Relaxed surfaces of ScTi2PtN (Cmcm)

Miller indices refer to the conventional cell with roughly a = 3.2 Å, b = 10.4 Å, c = 8.6 Å. A slab's termination, or an adsorbate's site, needn't be the most stable one. Unless it was free, the lattice is the bulk crystal's, which may come from another functional.

A (130) slab (10 N, 10 Pt, 10 Sc and 20 Ti atoms), relaxed in r2SCAN:
50
Lattice="7.1372 0 0 0 8.6721 0 0 0 25.5895" pbc="T T F"
Pt 2.004 6.504 7.584
Sc 4.748 6.504 7.653
N 5.173 0.003 8.078
N 5.173 4.333 8.078
Ti 0.03 4.707 8.112
Ti 0.03 8.301 8.112
Sc 5.582 2.168 8.347
Ti 3.081 0.34 8.465
Ti 3.081 3.996 8.465
Pt 1.193 2.168 8.657
Pt 7.067 6.504 9.842
Sc 2.68 6.504 10.065
Ti 5.142 4.745 10.213
Ti 5.142 8.263 10.213
N 3.117 0.001 10.443
N 3.117 4.335 10.443
Ti 1.081 0.435 10.752
Sc 3.556 2.168 10.781
Ti 1.081 3.901 10.752
Pt 6.243 2.168 11.022
Pt 5.094 6.504 12.193
Sc 0.673 6.504 12.442
Ti 3.138 4.749 12.515
Ti 3.138 8.259 12.515
N 1.107 0 12.795
N 1.107 4.336 12.795
Ti 6.212 0.413 13.075
Sc 1.54 2.168 13.147
Ti 6.212 3.923 13.075
Pt 4.257 2.168 13.396
Pt 3.107 6.504 14.567
Ti 1.132 4.771 14.837
Sc 5.795 6.504 14.808
Ti 1.132 8.237 14.837
N 6.233 4.337 15.147
N 6.233 8.671 15.147
Ti 4.208 0.409 15.377
Ti 4.208 3.927 15.377
Sc 6.671 2.168 15.524
Pt 2.283 2.168 15.747
Pt 1.021 6.504 16.933
Ti 6.269 4.676 17.125
Ti 6.269 8.332 17.125
Sc 3.769 6.504 17.243
Ti 2.183 0.371 17.477
Ti 2.183 3.965 17.477
N 4.178 4.339 17.512
N 4.178 8.669 17.512
Sc 4.602 2.168 17.937
Pt 0.209 2.168 18.006

A (111) slab (16 N, 16 Pt, 16 Sc and 32 Ti atoms), relaxed in r2SCAN:
80
Lattice="5.64 0 0 1.6958 18.3359 0 0 0 26.1532" pbc="T T F"
N 5.351 4.255 7.782
Sc 5.193 6.306 7.905
Ti 1.878 8.236 8.039
Sc 6.105 15.539 7.979
Ti 2.797 17.424 8.072
Ti 3.799 3.517 8.482
Ti 4.542 12.561 8.557
Pt 3.52 15.085 8.676
Pt 2.235 1.411 8.947
Pt 2.626 5.983 8.881
N 5.819 8.226 8.894
Pt 3.084 10.521 8.932
N 6.698 17.37 8.893
Ti 0.872 3.938 9.25
Ti 1.83 13.085 9.526
Sc 5.255 1.072 9.595
Sc 6.117 10.262 9.602
Ti 3.955 8.254 10.054
Ti 4.818 17.391 10.06
N 4.772 3.168 10.218
N 5.632 12.33 10.227
Ti 0.929 7.198 10.557
Ti 1.809 16.345 10.581
Sc 4.274 5.283 10.836
Sc 5.086 14.434 10.776
Ti 3.035 2.4 11.204
Ti 3.884 11.561 11.23
Pt 1.417 0.382 11.663
Pt 1.659 4.944 11.663
N 4.805 7.251 11.669
Pt 2.253 9.541 11.707
Pt 2.492 14.118 11.727
N 5.66 16.403 11.675
Ti 5.683 2.904 12.121
Ti 6.5 12.052 12.179
Sc 4.484 0.084 12.486
Sc 5.325 9.247 12.52
Ti 3.065 7.271 12.841
Ti 3.918 16.434 12.834
N 3.961 2.179 13.053
N 4.775 11.332 13.101
Ti 5.672 6.24 13.313
Ti 6.514 15.414 13.319
Sc 3.411 4.265 13.633
Sc 4.252 13.428 13.667
Ti 2.237 1.46 13.974
Ti 3.054 10.608 14.033
Pt 0.844 3.971 14.446
Pt 2.3 17.73 14.427
N 3.931 6.26 14.484
Pt 1.438 8.568 14.491
Pt 1.68 13.13 14.49
N 4.773 15.445 14.478
Ti 4.852 1.95 14.923
Ti 5.701 11.112 14.949
Sc 4.462 8.229 15.317
Sc 5.346 17.413 15.377
Ti 2.167 6.314 15.596
Ti 2.983 15.503 15.572
N 3.105 1.182 15.926
N 3.965 10.344 15.936
Ti 4.781 5.257 16.099
Ti 5.614 14.456 16.093
Ti 1.266 0.427 16.628
Sc 2.619 3.249 16.551
Sc 3.481 12.44 16.558
Ti 2.224 9.573 16.903
Pt 5.652 2.991 17.222
Pt 6.502 12.101 17.206
N 2.917 5.286 17.259
Pt 6.11 7.529 17.272
N 3.734 14.477 17.26
Pt 6.912 16.763 17.477
Ti 4.194 0.95 17.596
Ti 4.937 9.995 17.671
Ti 1.219 5.276 18.115
Ti 1.995 14.424 18.081
Sc 3.544 7.205 18.248
Sc 4.328 16.308 18.174
N 3.385 9.257 18.371
